Relaxed structures: Fm-3m PbTe(110) on I-42d CuGaS2(110)

4 cells of PbTe(110) on 3 of CuGaS2(110), with [001] along [1-11]; the film is strained by −0.1% and −1.6% in the plane and +0.6% along its normal. The learned potential PET-MAD placed the film on the substrate, for up to three pairs of terminations. DFT then relaxed up to 6 Å on each side of the interface, with the rest of the substrate held and the rest of the film rigid, and the same atoms of each slab alone.

The interface (36 Cu, 36 Ga, 40 Pb, 72 S and 40 Te atoms), relaxed in r2SCAN+rVV10:
224
Lattice="6.4373 0 0 0.2435 18.2918 0 0 0 57.6" pbc="T T F"
S 3.248 2.337 6.537
S 1.183 8.434 6.537
S 5.556 14.531 6.537
S 5.389 5.406 6.862
S 3.324 11.504 6.862
S 1.26 17.601 6.862
Ga 2.929 0.373 7.382
Cu 5.068 3.237 7.391
Ga 0.864 6.47 7.382
Cu 3.003 9.334 7.391
Ga 5.237 12.568 7.382
Cu 0.939 15.431 7.391
Cu 2.353 2.87 8.559
Cu 0.289 8.968 8.559
Cu 4.661 15.065 8.559
S 2.195 5.25 8.737
Ga 4.312 6.092 8.734
S 6.568 11.347 8.737
Ga 2.247 12.189 8.734
S 4.503 17.445 8.737
Ga 6.62 18.287 8.734
S 0.088 2.283 8.77
S 4.461 8.38 8.77
S 2.397 14.477 8.77
S 3.263 2.287 10.603
Ga 5.424 3.061 10.613
S 5.42 5.346 10.621
Cu 1.143 6.093 10.599
S 1.199 8.384 10.603
Ga 3.359 9.158 10.613
S 3.355 11.443 10.621
Cu 5.516 12.19 10.599
S 5.572 14.482 10.603
Ga 1.295 15.255 10.613
S 1.29 17.541 10.621
Cu 3.451 18.287 10.599
Cu 0 0 12.49
S 6.467 2.285 12.491
Ga 2.186 3.049 12.49
S 2.218 5.337 12.488
Cu 4.373 6.097 12.49
S 4.402 8.382 12.491
Ga 0.122 9.146 12.49
S 0.153 11.434 12.488
Cu 2.308 12.194 12.49
S 2.337 14.48 12.491
Ga 4.495 15.243 12.49
S 4.526 17.531 12.488
Ga 3.219 0 14.365
S 3.25 2.288 14.367
Cu 5.405 3.049 14.365
S 5.434 5.334 14.364
Ga 1.154 6.097 14.365
S 1.185 8.385 14.367
Cu 3.34 9.146 14.365
S 3.37 11.431 14.364
Ga 5.527 12.194 14.365
S 5.558 14.482 14.367
Cu 1.276 15.243 14.365
S 1.305 17.528 14.364
Ga 0 0 16.241
S 0.031 2.288 16.239
Cu 2.186 3.049 16.241
S 2.216 5.334 16.243
Ga 4.373 6.097 16.241
S 4.404 8.385 16.239
Cu 0.122 9.146 16.241
S 6.588 11.431 16.243
Ga 2.308 12.194 16.241
S 2.34 14.482 16.239
Cu 4.495 15.243 16.241
S 4.524 17.528 16.243
Cu 3.219 0 18.117
S 3.248 2.285 18.115
Ga 5.405 3.049 18.117
S 5.436 5.337 18.119
Cu 1.154 6.097 18.117
S 1.183 8.382 18.115
Ga 3.34 9.146 18.117
S 3.372 11.434 18.119
Cu 5.527 12.194 18.117
S 5.556 14.48 18.115
Ga 1.276 15.243 18.117
S 1.307 17.531 18.119
Cu 0 0 19.993
S 6.467 2.285 19.994
Ga 2.186 3.049 19.993
S 2.218 5.337 19.991
Cu 4.373 6.097 19.993
S 4.402 8.382 19.994
Ga 0.122 9.146 19.993
S 0.153 11.434 19.991
Cu 2.308 12.194 19.993
S 2.337 14.48 19.994
Ga 4.495 15.243 19.993
S 4.526 17.531 19.991
Ga 3.219 0 21.868
S 3.25 2.288 21.87
Cu 5.405 3.049 21.868
S 5.434 5.334 21.867
Ga 1.154 6.097 21.868
S 1.185 8.385 21.87
Cu 3.34 9.146 21.868
S 3.37 11.431 21.867
Ga 5.527 12.194 21.868
S 5.558 14.482 21.87
Cu 1.276 15.243 21.868
S 1.305 17.528 21.867
Ga 0.018 0.018 23.74
S 6.45 2.301 23.744
S 2.224 5.325 23.743
Ga 4.377 6.109 23.746
S 4.394 8.4 23.749
S 6.581 11.416 23.733
S 2.347 14.464 23.697
Cu 4.484 15.254 23.735
Cu 2.192 3.031 23.79
Cu 0.122 9.133 23.759
Ga 2.306 12.184 23.757
S 4.543 17.537 23.753
Ga 5.332 3.054 25.613
S 5.487 5.341 25.598
S 1.181 8.386 25.626
Ga 3.327 9.152 25.649
Cu 5.509 12.157 25.611
S 5.561 14.451 25.561
Ga 1.285 15.217 25.579
S 1.41 17.513 25.552
S 3.191 2.27 25.711
Cu 1.27 6.094 25.68
S 3.325 11.451 25.682
Cu 3.581 18.285 25.718
Cu 6.182 0.069 27.012
Cu 4.001 6.214 27.016
S 2.307 14.517 27.441
S 6.388 2.251 27.455
Ga 2.071 3.199 27.544
S 4.407 8.38 27.504
S 6.445 11.39 27.492
Cu 2.069 12.259 27.455
Ga 4.519 15.178 27.49
S 2.083 5.405 27.648
Ga 0.16 9.138 27.563
S 4.539 17.462 27.597
Pb 5.437 13.087 29.567
Te 1.188 8.082 29.737
Te 2.488 12.192 30.096
Te 2.43 2.765 30.154
Te 1.979 16.751 30.216
Pb 5.512 3.056 30.284
Pb 5.158 16.796 30.33
Pb 4.727 7.693 30.459
Pb 1.849 10.055 32.253
Pb 2.128 14.486 32.285
Pb 1.931 0.533 32.374
Te 5.224 0.839 32.463
Te 5.294 5.314 32.475
Te 5.037 9.925 32.511
Te 5.351 14.448 32.52
Pb 2.03 5.252 32.62
Te 1.945 3.045 34.782
Pb 5.164 3.045 34.782
Te 2.006 7.618 34.782
Pb 5.225 7.618 34.782
Te 2.067 12.191 34.782
Pb 5.286 12.191 34.782
Te 2.128 16.764 34.782
Pb 5.347 16.764 34.782
Pb 1.915 0.759 37.096
Te 5.133 0.759 37.096
Pb 1.976 5.331 37.096
Te 5.194 5.331 37.096
Pb 2.037 9.905 37.096
Te 5.255 9.905 37.096
Pb 2.098 14.477 37.096
Te 5.316 14.477 37.096
Te 1.945 3.045 39.411
Pb 5.164 3.045 39.411
Te 2.006 7.618 39.411
Pb 5.225 7.618 39.411
Te 2.067 12.191 39.411
Pb 5.286 12.191 39.411
Te 2.128 16.764 39.411
Pb 5.347 16.764 39.411
Pb 1.915 0.759 41.725
Te 5.133 0.759 41.725
Pb 1.976 5.331 41.725
Te 5.194 5.331 41.725
Pb 2.037 9.905 41.725
Te 5.255 9.905 41.725
Pb 2.098 14.477 41.725
Te 5.316 14.477 41.725
Te 1.945 3.045 44.04
Pb 5.164 3.045 44.04
Te 2.006 7.618 44.04
Pb 5.225 7.618 44.04
Te 2.067 12.191 44.04
Pb 5.286 12.191 44.04
Te 2.128 16.764 44.04
Pb 5.347 16.764 44.04
Pb 1.915 0.759 46.354
Te 5.133 0.759 46.354
Pb 1.976 5.331 46.354
Te 5.194 5.331 46.354
Pb 2.037 9.905 46.354
Te 5.255 9.905 46.354
Pb 2.098 14.477 46.354
Te 5.316 14.477 46.354
Te 1.934 3.043 48.773
Te 1.995 7.616 48.773
Te 2.056 12.189 48.773
Te 2.116 16.762 48.773
Pb 5.155 3.046 48.909
Pb 5.216 7.619 48.909
Pb 5.277 12.192 48.909
Pb 5.338 16.765 48.909
Pb 1.928 0.758 50.84
Pb 1.989 5.331 50.84
Pb 2.05 9.904 50.84
Pb 2.111 14.477 50.84
Te 5.121 0.759 51.02
Te 5.182 5.332 51.02
Te 5.243 9.905 51.02
Te 5.303 14.478 51.02

The strained slab of Fm-3m PbTe(110) alone (40 Pb and 40 Te atoms), relaxed in r2SCAN+rVV10:
80
Lattice="6.4373 0 0 0.2435 18.2918 0 0 0 34.56" pbc="T T F"
Te 1.885 3.051 6.825
Te 1.951 7.619 6.826
Te 2.007 12.181 6.828
Te 2.06 16.767 6.827
Pb 5.286 3.055 7.004
Pb 5.34 7.636 7.006
Pb 5.4 12.205 7.008
Pb 5.459 16.779 7.013
Pb 1.901 0.762 8.946
Pb 1.962 5.336 8.945
Pb 2.019 9.907 8.945
Pb 2.081 14.479 8.945
Te 5.104 0.77 9.076
Te 5.165 5.344 9.078
Te 5.224 9.912 9.077
Te 5.286 14.487 9.075
Te 1.939 3.053 11.497
Pb 5.157 3.053 11.497
Te 2 7.626 11.497
Pb 5.218 7.626 11.497
Te 2.06 12.199 11.497
Pb 5.279 12.199 11.497
Te 2.121 16.772 11.497
Pb 5.34 16.772 11.497
Pb 1.908 0.767 13.812
Te 5.127 0.767 13.812
Pb 1.969 5.34 13.812
Te 5.188 5.34 13.812
Pb 2.03 9.913 13.812
Te 5.249 9.913 13.812
Pb 2.091 14.486 13.812
Te 5.309 14.486 13.812
Te 1.939 3.053 16.126
Pb 5.157 3.053 16.126
Te 2 7.626 16.126
Pb 5.218 7.626 16.126
Te 2.06 12.199 16.126
Pb 5.279 12.199 16.126
Te 2.121 16.772 16.126
Pb 5.34 16.772 16.126
Pb 1.908 0.767 18.44
Te 5.127 0.767 18.44
Pb 1.969 5.34 18.44
Te 5.188 5.34 18.44
Pb 2.03 9.913 18.44
Te 5.249 9.913 18.44
Pb 2.091 14.486 18.44
Te 5.309 14.486 18.44
Te 1.939 3.053 20.755
Pb 5.157 3.053 20.755
Te 2 7.626 20.755
Pb 5.218 7.626 20.755
Te 2.06 12.199 20.755
Pb 5.279 12.199 20.755
Te 2.121 16.772 20.755
Pb 5.34 16.772 20.755
Pb 1.908 0.767 23.069
Te 5.127 0.767 23.069
Pb 1.969 5.34 23.069
Te 5.188 5.34 23.069
Pb 2.03 9.913 23.069
Te 5.249 9.913 23.069
Pb 2.091 14.486 23.069
Te 5.309 14.486 23.069
Te 1.927 3.051 25.488
Te 1.988 7.624 25.488
Te 2.049 12.197 25.488
Te 2.11 16.77 25.488
Pb 5.148 3.054 25.625
Pb 5.209 7.627 25.625
Pb 5.27 12.2 25.625
Pb 5.331 16.773 25.625
Pb 1.921 0.767 27.555
Pb 1.982 5.34 27.555
Pb 2.043 9.912 27.555
Pb 2.104 14.486 27.555
Te 5.114 0.767 27.735
Te 5.175 5.34 27.735
Te 5.236 9.913 27.735
Te 5.297 14.486 27.735
